Relaxed structures: PtCu3Al6

Biaxial strain was applied to PtCu3Al6 in the (0001) plane. Positive strain is tensile. The atoms and the rest of the lattice relaxed, so that the only stress is the imposed one.

PtCu3Al6 (P3m1), relaxed in BEEF-vdW (VASP):
{"group": "P3m1", "cell": {"a": 4.202, "c": 10.144}, "sites": [["Al", "1a", 0, 0, 0.2511], ["Al", "1a", 0, 0, 0.7455], ["Al", "1b", "1/3", "2/3", 0.3959], ["Al", "1b", "1/3", "2/3", 0.8937], ["Al", "1c", "2/3", "1/3", 0.0669], ["Al", "1c", "2/3", "1/3", 0.5754], ["Cu", "1a", 0, 0, 0.4938], ["Cu", "1b", "1/3", "2/3", 0.1553], ["Cu", "1b", "1/3", "2/3", 0.6482], ["Pt", "1a", 0, 0, 0.9933]]}

PtCu3Al6 (P3m1), -1.2% biaxial strain in the (0001) plane, relaxed in r2SCAN (VASP):
{"group": "P3m1", "cell": {"a": 4.107, "c": 10.064}, "sites": [["Al", "1a", 0, 0, 0.251], ["Al", "1a", 0, 0, 0.7446], ["Al", "1b", "1/3", "2/3", 0.3966], ["Al", "1b", "1/3", "2/3", 0.8932], ["Al", "1c", "2/3", "1/3", 0.0693], ["Al", "1c", "2/3", "1/3", 0.5745], ["Cu", "1a", 0, 0, 0.4938], ["Cu", "1b", "1/3", "2/3", 0.1558], ["Cu", "1b", "1/3", "2/3", 0.6475], ["Pt", "1a", 0, 0, 0.9928]]}

PtCu3Al6 (P3m1), -1.2% biaxial strain in the (0001) plane, relaxed in PBEsol (VASP):
{"group": "P3m1", "cell": {"a": 4.106, "c": 10.054}, "sites": [["Al", "1a", 0, 0, 0.2515], ["Al", "1a", 0, 0, 0.7451], ["Al", "1b", "1/3", "2/3", 0.396], ["Al", "1b", "1/3", "2/3", 0.8927], ["Al", "1c", "2/3", "1/3", 0.0694], ["Al", "1c", "2/3", "1/3", 0.5745], ["Cu", "1a", 0, 0, 0.4948], ["Cu", "1b", "1/3", "2/3", 0.1548], ["Cu", "1b", "1/3", "2/3", 0.6466], ["Pt", "1a", 0, 0, 0.9939]]}

PtCu3Al6 (P3m1), -1.2% biaxial strain in the (0001) plane, relaxed in BEEF-vdW (VASP):
{"group": "P3m1", "cell": {"a": 4.152, "c": 10.206}, "sites": [["Al", "1a", 0, 0, 0.2507], ["Al", "1a", 0, 0, 0.7448], ["Al", "1b", "1/3", "2/3", 0.3963], ["Al", "1b", "1/3", "2/3", 0.8929], ["Al", "1c", "2/3", "1/3", 0.0702], ["Al", "1c", "2/3", "1/3", 0.5746], ["Cu", "1a", 0, 0, 0.4927], ["Cu", "1b", "1/3", "2/3", 0.1567], ["Cu", "1b", "1/3", "2/3", 0.6485], ["Pt", "1a", 0, 0, 0.9917]]}

PtCu3Al6 (P3m1), +1.2% biaxial strain in the (0001) plane, relaxed in r2SCAN (VASP):
{"group": "P3m1", "cell": {"a": 4.206, "c": 9.958}, "sites": [["Al", "1a", 0, 0, 0.2519], ["Al", "1a", 0, 0, 0.7461], ["Al", "1b", "1/3", "2/3", 0.396], ["Al", "1b", "1/3", "2/3", 0.8944], ["Al", "1c", "2/3", "1/3", 0.0632], ["Al", "1c", "2/3", "1/3", 0.5754], ["Cu", "1a", 0, 0, 0.4957], ["Cu", "1b", "1/3", "2/3", 0.1537], ["Cu", "1b", "1/3", "2/3", 0.6471], ["Pt", "1a", 0, 0, 0.9956]]}

PtCu3Al6 (P3m1), +1.2% biaxial strain in the (0001) plane, relaxed in PBEsol (VASP):
{"group": "P3m1", "cell": {"a": 4.206, "c": 9.939}, "sites": [["Al", "1a", 0, 0, 0.2527], ["Al", "1a", 0, 0, 0.7465], ["Al", "1b", "1/3", "2/3", 0.3954], ["Al", "1b", "1/3", "2/3", 0.8937], ["Al", "1c", "2/3", "1/3", 0.0637], ["Al", "1c", "2/3", "1/3", 0.5751], ["Cu", "1a", 0, 0, 0.497], ["Cu", "1b", "1/3", "2/3", 0.1522], ["Cu", "1b", "1/3", "2/3", 0.646], ["Pt", "1a", 0, 0, 0.9968]]}

PtCu3Al6 (P3m1), +1.2% biaxial strain in the (0001) plane, relaxed in BEEF-vdW (VASP):
{"group": "P3m1", "cell": {"a": 4.253, "c": 10.088}, "sites": [["Al", "1a", 0, 0, 0.2519], ["Al", "1a", 0, 0, 0.7462], ["Al", "1b", "1/3", "2/3", 0.3957], ["Al", "1b", "1/3", "2/3", 0.8941], ["Al", "1c", "2/3", "1/3", 0.0638], ["Al", "1c", "2/3", "1/3", 0.5756], ["Cu", "1a", 0, 0, 0.4952], ["Cu", "1b", "1/3", "2/3", 0.154], ["Cu", "1b", "1/3", "2/3", 0.6477], ["Pt", "1a", 0, 0, 0.9949]]}

PtCu3Al6 (P3m1), +2.4% biaxial strain in the (0001) plane, relaxed in r2SCAN (VASP):
{"group": "P3m1", "cell": {"a": 4.256, "c": 9.908}, "sites": [["Al", "1a", 0, 0, 0.2527], ["Al", "1a", 0, 0, 0.7469], ["Al", "1b", "1/3", "2/3", 0.3957], ["Al", "1b", "1/3", "2/3", 0.8948], ["Al", "1c", "2/3", "1/3", 0.0603], ["Al", "1c", "2/3", "1/3", 0.5754], ["Cu", "1a", 0, 0, 0.4969], ["Cu", "1b", "1/3", "2/3", 0.1525], ["Cu", "1b", "1/3", "2/3", 0.6468], ["Pt", "1a", 0, 0, 0.9971]]}

PtCu3Al6 (P3m1), +2.4% biaxial strain in the (0001) plane, relaxed in PBEsol (VASP):
{"group": "P3m1", "cell": {"a": 4.256, "c": 9.883}, "sites": [["Al", "1a", 0, 0, 0.2537], ["Al", "1a", 0, 0, 0.7472], ["Al", "1b", "1/3", "2/3", 0.3953], ["Al", "1b", "1/3", "2/3", 0.8939], ["Al", "1c", "2/3", "1/3", 0.061], ["Al", "1c", "2/3", "1/3", 0.5747], ["Cu", "1a", 0, 0, 0.4984], ["Cu", "1b", "1/3", "2/3", 0.151], ["Cu", "1b", "1/3", "2/3", 0.6455], ["Pt", "1a", 0, 0, 0.9984]]}

PtCu3Al6 (P3m1), +2.4% biaxial strain in the (0001) plane, relaxed in BEEF-vdW (VASP):
{"group": "P3m1", "cell": {"a": 4.303, "c": 10.033}, "sites": [["Al", "1a", 0, 0, 0.2529], ["Al", "1a", 0, 0, 0.7468], ["Al", "1b", "1/3", "2/3", 0.3957], ["Al", "1b", "1/3", "2/3", 0.8942], ["Al", "1c", "2/3", "1/3", 0.061], ["Al", "1c", "2/3", "1/3", 0.5753], ["Cu", "1a", 0, 0, 0.4967], ["Cu", "1b", "1/3", "2/3", 0.1527], ["Cu", "1b", "1/3", "2/3", 0.6472], ["Pt", "1a", 0, 0, 0.9966]]}

PtCu3Al6 (P3m1), +2.4% biaxial strain in the (0001) plane, other dimensions held, relaxed in r2SCAN (VASP):
{"group": "P3m1", "cell": {"a": 4.256, "c": 10.008}, "sites": [["Al", "1a", 0, 0, 0.2519], ["Al", "1a", 0, 0, 0.7468], ["Al", "1b", "1/3", "2/3", 0.396], ["Al", "1b", "1/3", "2/3", 0.8952], ["Al", "1c", "2/3", "1/3", 0.0602], ["Al", "1c", "2/3", "1/3", 0.5757], ["Cu", "1a", 0, 0, 0.4961], ["Cu", "1b", "1/3", "2/3", 0.1533], ["Cu", "1b", "1/3", "2/3", 0.6474], ["Pt", "1a", 0, 0, 0.9964]]}

PtCu3Al6 (P3m1), +2.4% biaxial strain in the (0001) plane, other dimensions held, relaxed in PBEsol (VASP):
{"group": "P3m1", "cell": {"a": 4.256, "c": 9.995}, "sites": [["Al", "1a", 0, 0, 0.2528], ["Al", "1a", 0, 0, 0.7471], ["Al", "1b", "1/3", "2/3", 0.3956], ["Al", "1b", "1/3", "2/3", 0.8944], ["Al", "1c", "2/3", "1/3", 0.0608], ["Al", "1c", "2/3", "1/3", 0.5752], ["Cu", "1a", 0, 0, 0.4976], ["Cu", "1b", "1/3", "2/3", 0.1519], ["Cu", "1b", "1/3", "2/3", 0.6462], ["Pt", "1a", 0, 0, 0.9976]]}

PtCu3Al6 (P3m1), +2.4% biaxial strain in the (0001) plane, other dimensions held, relaxed in BEEF-vdW (VASP):
{"group": "P3m1", "cell": {"a": 4.303, "c": 10.143}, "sites": [["Al", "1a", 0, 0, 0.252], ["Al", "1a", 0, 0, 0.7467], ["Al", "1b", "1/3", "2/3", 0.3959], ["Al", "1b", "1/3", "2/3", 0.8947], ["Al", "1c", "2/3", "1/3", 0.061], ["Al", "1c", "2/3", "1/3", 0.5757], ["Cu", "1a", 0, 0, 0.4957], ["Cu", "1b", "1/3", "2/3", 0.1537], ["Cu", "1b", "1/3", "2/3", 0.648], ["Pt", "1a", 0, 0, 0.9957]]}
